Relaxed point defects in MgRh (Pm-3m)

Each is one defect in a periodic cell, named by the atoms that it adds and removes. Nearby atoms may have rearranged, and its site needn't be the most stable one. Unless it was free, the lattice is the bulk crystal's, which may come from another functional.

One Rh vacancy (Mg27Rh26), relaxed in r2SCAN:
53
Lattice="9.2709 0 0 0 9.2709 0 0 0 9.2709" pbc="T T T"
Mg 0.026 0.026 0.026
Mg 3.064 0.026 0.026
Mg 0.026 3.064 0.026
Mg 3.064 3.064 0.026
Mg 6.181 6.181 0.012
Rh 4.665 1.545 1.545
Rh 7.696 1.545 1.545
Rh 4.615 4.615 1.545
Rh 7.746 4.615 1.545
Rh 1.545 4.665 1.545
Rh 1.545 7.696 1.545
Rh 4.615 7.746 1.545
Rh 7.746 7.746 1.545
Mg 0.026 0.026 3.064
Mg 3.064 0.026 3.064
Mg 0.026 3.064 3.064
Mg 3.064 3.064 3.064
Mg 6.181 3.101 3.101
Mg 3.101 6.181 3.101
Mg 6.181 6.181 3.079
Mg 9.26 6.181 3.101
Mg 6.181 9.26 3.101
Rh 4.615 1.545 4.615
Rh 7.746 1.545 4.615
Rh 1.545 4.615 4.615
Rh 4.63 4.63 4.63
Rh 7.732 4.63 4.63
Rh 1.545 7.746 4.615
Rh 4.63 7.732 4.63
Rh 7.732 7.732 4.63
Rh 1.545 1.545 4.665
Mg 6.181 0.012 6.181
Mg 3.101 3.101 6.181
Mg 6.181 3.079 6.181
Mg 9.26 3.101 6.181
Mg 0.012 6.181 6.181
Mg 3.079 6.181 6.181
Mg 6.181 6.181 6.181
Mg 3.101 9.26 6.181
Mg 9.26 9.26 6.181
Rh 1.545 1.545 7.696
Rh 4.615 1.545 7.746
Rh 7.746 1.545 7.746
Rh 1.545 4.615 7.746
Rh 4.63 4.63 7.732
Rh 7.732 4.63 7.732
Rh 1.545 7.746 7.746
Rh 4.63 7.732 7.732
Rh 7.732 7.732 7.732
Mg 6.181 3.101 9.26
Mg 3.101 6.181 9.26
Mg 9.26 6.181 9.26
Mg 6.181 9.26 9.26
